Relaxed surfaces of NiB (I41/amd)

Miller indices refer to the conventional cell with roughly a = 2.9 Å, c = 14.7 Å. A slab's termination, or an adsorbate's site, needn't be the most stable one. Unless it was free, the lattice is the bulk crystal's, which may come from another functional.

A (112) slab (20 B and 20 Ni atoms), relaxed in r2SCAN:
40
Lattice="4.1547 0 0 0 7.62 0 0 0 22.6996" pbc="T T F"
B 3.577 1.237 7.065
B 2.655 5.047 7.065
Ni 1.581 1.709 7.234
Ni 0.496 5.519 7.234
B 1.576 3.751 7.498
B 0.501 7.561 7.498
Ni 3.601 3.196 7.575
Ni 2.631 7.006 7.575
B 1.53 0.597 8.917
B 0.548 4.407 8.917
Ni 3.638 1.177 9.188
Ni 2.594 4.987 9.188
Ni 1.566 2.652 9.579
Ni 0.511 6.462 9.579
B 3.647 3.184 9.713
B 2.585 6.994 9.713
B 3.625 0.056 10.995
B 2.607 3.866 10.995
Ni 1.546 0.607 11.115
Ni 0.531 4.417 11.115
Ni 3.623 2.07 11.585
Ni 2.609 5.88 11.585
B 1.548 2.622 11.704
B 0.53 6.432 11.704
B 0.507 3.303 12.987
B 1.57 7.113 12.987
Ni 3.643 0.025 13.121
Ni 2.589 3.835 13.121
Ni 1.561 1.5 13.512
Ni 0.517 5.31 13.512
B 3.607 2.081 13.782
B 2.625 5.891 13.782
Ni 0.554 3.291 15.125
Ni 1.524 7.101 15.125
B 2.579 2.736 15.202
B 3.654 6.546 15.202
Ni 3.659 0.968 15.466
Ni 2.574 4.778 15.466
B 1.5 1.44 15.635
B 0.577 5.25 15.635

A (112) slab with H added as an adsorbate (40 B, 1 H and 40 Ni atoms), relaxed in r2SCAN with the first 40 atoms held:
81
Lattice="-8.3094 0 0 -4.1547 -7.62 0 0 0 22.6996" pbc="T T F"
B -8.887 -6.383 5.815
B -4.732 -6.383 5.815
B -5.655 -2.573 5.815
B -1.5 -2.573 5.815
Ni -10.883 -5.911 5.984
Ni -6.728 -5.911 5.984
Ni -7.813 -2.101 5.984
Ni -3.659 -2.101 5.984
B -6.733 -3.869 6.248
B -2.579 -3.869 6.248
B -7.808 -0.059 6.248
B -3.654 -0.059 6.248
Ni -8.863 -4.424 6.325
Ni -4.708 -4.424 6.325
Ni -5.679 -0.614 6.325
Ni -1.524 -0.614 6.325
B -10.934 -7.023 7.667
B -6.78 -7.023 7.667
B -7.762 -3.213 7.667
B -3.607 -3.213 7.667
Ni -8.826 -6.443 7.938
Ni -4.671 -6.443 7.938
Ni -5.715 -2.633 7.938
Ni -1.561 -2.633 7.938
Ni -10.898 -4.968 8.329
Ni -6.744 -4.968 8.329
Ni -7.798 -1.158 8.329
Ni -3.643 -1.158 8.329
B -8.817 -4.436 8.463
B -4.662 -4.436 8.463
B -5.725 -0.626 8.463
B -1.57 -0.626 8.463
B -8.839 -7.564 9.745
B -4.685 -7.564 9.745
B -9.857 -3.754 9.745
B -5.702 -3.754 9.745
Ni -10.918 -7.013 9.865
Ni -6.763 -7.013 9.865
Ni -7.778 -3.203 9.865
Ni -3.623 -3.203 9.865
Ni -8.843 -5.552 10.335
Ni -4.682 -5.546 10.334
Ni -5.703 -1.737 10.33
Ni -1.549 -1.74 10.332
B -6.761 -4.997 10.449
B -7.783 -1.19 10.448
B -10.915 -4.997 10.453
B -3.628 -1.198 10.466
B -7.801 -4.316 11.73
B -6.741 -0.51 11.728
B -2.587 -0.501 11.733
B -3.641 -4.312 11.751
Ni -8.816 -7.606 11.872
Ni -4.669 -7.595 11.868
Ni -9.88 -3.786 11.87
Ni -5.709 -3.78 11.871
Ni -10.898 -6.127 12.239
Ni -6.746 -6.105 12.248
Ni -7.786 -2.308 12.251
Ni -3.608 -2.302 12.327
B -8.859 -5.541 12.526
B -4.707 -5.549 12.517
B -5.681 -1.727 12.527
B -1.531 -1.728 12.52
Ni -2.613 -0.476 13.841
B -9.895 -4.887 13.918
B -5.737 -4.871 13.938
Ni -3.622 -4.362 13.851
Ni -7.762 -4.326 13.86
B -4.648 -1.085 13.907
Ni -6.805 -0.513 13.859
B -8.824 -1.053 13.96
Ni -8.811 -6.653 14.203
Ni -4.661 -6.638 14.216
Ni -5.77 -2.833 14.204
Ni -1.568 -2.832 14.179
B -10.972 -6.171 14.372
B -6.814 -6.169 14.378
B -7.758 -2.366 14.376
B -3.624 -2.307 14.608
H -3.301 -2.516 15.757

A (112) slab with N added as an adsorbate (40 B, 1 N and 40 Ni atoms), relaxed in r2SCAN with the first 40 atoms held:
81
Lattice="-8.3094 0 0 -4.1547 -7.62 0 0 0 22.6996" pbc="T T F"
B -8.887 -6.383 5.815
B -4.732 -6.383 5.815
B -5.655 -2.573 5.815
B -1.5 -2.573 5.815
Ni -10.883 -5.911 5.984
Ni -6.728 -5.911 5.984
Ni -7.813 -2.101 5.984
Ni -3.659 -2.101 5.984
B -6.733 -3.869 6.248
B -2.579 -3.869 6.248
B -7.808 -0.059 6.248
B -3.654 -0.059 6.248
Ni -8.863 -4.424 6.325
Ni -4.708 -4.424 6.325
Ni -5.679 -0.614 6.325
Ni -1.524 -0.614 6.325
B -10.934 -7.023 7.667
B -6.78 -7.023 7.667
B -7.762 -3.213 7.667
B -3.607 -3.213 7.667
Ni -8.826 -6.443 7.938
Ni -4.671 -6.443 7.938
Ni -5.715 -2.633 7.938
Ni -1.561 -2.633 7.938
Ni -10.898 -4.968 8.329
Ni -6.744 -4.968 8.329
Ni -7.798 -1.158 8.329
Ni -3.643 -1.158 8.329
B -8.817 -4.436 8.463
B -4.662 -4.436 8.463
B -5.725 -0.626 8.463
B -1.57 -0.626 8.463
B -8.839 -7.564 9.745
B -4.685 -7.564 9.745
B -9.857 -3.754 9.745
B -5.702 -3.754 9.745
Ni -10.918 -7.013 9.865
Ni -6.763 -7.013 9.865
Ni -7.778 -3.203 9.865
Ni -3.623 -3.203 9.865
Ni -8.839 -5.547 10.335
Ni -4.687 -5.545 10.323
Ni -5.713 -1.731 10.343
Ni -1.55 -1.742 10.34
B -6.766 -4.995 10.443
B -10.914 -4.997 10.453
B -7.785 -1.199 10.467
B -3.622 -1.183 10.468
B -7.81 -4.309 11.732
B -3.652 -4.317 11.726
B -6.771 -0.508 11.769
B -2.573 -0.502 11.757
Ni -8.817 -7.594 11.874
Ni -4.672 -7.611 11.862
Ni -9.876 -3.777 11.884
Ni -5.716 -3.79 11.854
Ni -10.923 -6.112 12.249
Ni -6.748 -6.112 12.239
Ni -7.795 -2.309 12.281
Ni -3.627 -2.308 12.284
B -8.864 -5.551 12.525
B -4.71 -5.547 12.493
B -1.51 -1.755 12.517
B -5.695 -1.724 12.52
Ni -7.729 -4.361 13.83
Ni -6.715 -0.467 13.831
B -9.9 -4.87 13.911
B -5.734 -4.89 13.917
Ni -3.647 -4.343 13.867
Ni -2.645 -0.496 13.897
B -4.682 -1.043 13.968
Ni -8.82 -6.628 14.23
Ni -5.706 -2.851 14.189
Ni -1.674 -2.839 14.217
Ni -4.69 -6.609 14.253
B -10.986 -6.153 14.383
B -6.83 -6.162 14.369
B -3.633 -2.367 14.405
B -7.614 -2.548 14.701
B -0.835 -0.812 14.855
N -8.599 -1.922 15.432

A (112) slab (40 B and 40 Ni atoms), relaxed in r2SCAN with the first 40 atoms held:
80
Lattice="-8.3094 0 0 -4.1547 -7.62 0 0 0 22.6996" pbc="T T F"
B -8.887 -6.383 5.815
B -4.732 -6.383 5.815
B -5.655 -2.573 5.815
B -1.5 -2.573 5.815
Ni -10.883 -5.911 5.984
Ni -6.728 -5.911 5.984
Ni -7.813 -2.101 5.984
Ni -3.659 -2.101 5.984
B -6.733 -3.869 6.248
B -2.579 -3.869 6.248
B -7.808 -0.059 6.248
B -3.654 -0.059 6.248
Ni -8.863 -4.424 6.325
Ni -4.708 -4.424 6.325
Ni -5.679 -0.614 6.325
Ni -1.524 -0.614 6.325
B -10.934 -7.023 7.667
B -6.78 -7.023 7.667
B -7.762 -3.213 7.667
B -3.607 -3.213 7.667
Ni -8.826 -6.443 7.938
Ni -4.671 -6.443 7.938
Ni -5.715 -2.633 7.938
Ni -1.561 -2.633 7.938
Ni -10.898 -4.968 8.329
Ni -6.744 -4.968 8.329
Ni -7.798 -1.158 8.329
Ni -3.643 -1.158 8.329
B -8.817 -4.436 8.463
B -4.662 -4.436 8.463
B -5.725 -0.626 8.463
B -1.57 -0.626 8.463
B -8.839 -7.564 9.745
B -4.685 -7.564 9.745
B -9.857 -3.754 9.745
B -5.702 -3.754 9.745
Ni -10.918 -7.013 9.865
Ni -6.763 -7.013 9.865
Ni -7.778 -3.203 9.865
Ni -3.623 -3.203 9.865
Ni -8.842 -5.549 10.336
Ni -4.687 -5.55 10.336
Ni -5.701 -1.739 10.335
Ni -1.546 -1.739 10.335
B -10.918 -4.999 10.454
B -6.763 -4.999 10.454
B -7.78 -1.189 10.454
B -3.625 -1.189 10.454
B -7.803 -4.317 11.737
B -3.649 -4.317 11.736
B -6.741 -0.508 11.737
B -2.586 -0.507 11.737
Ni -8.821 -7.595 11.871
Ni -4.667 -7.595 11.871
Ni -9.878 -3.785 11.871
Ni -5.723 -3.784 11.871
Ni -10.905 -6.12 12.262
Ni -6.75 -6.12 12.262
Ni -7.796 -2.31 12.262
Ni -3.639 -2.31 12.262
B -8.858 -5.54 12.531
B -4.704 -5.539 12.531
B -5.686 -1.729 12.533
B -1.531 -1.729 12.532
Ni -7.757 -4.329 13.873
Ni -3.602 -4.329 13.872
Ni -6.787 -0.519 13.873
Ni -2.632 -0.519 13.875
B -9.887 -4.884 13.952
B -5.732 -4.884 13.952
B -8.813 -1.074 13.955
B -4.657 -1.074 13.954
Ni -8.808 -6.652 14.215
Ni -4.652 -6.652 14.215
Ni -5.737 -2.842 14.216
Ni -1.583 -2.843 14.215
B -10.966 -6.18 14.385
B -6.811 -6.18 14.385
B -7.733 -2.371 14.383
B -3.578 -2.37 14.385
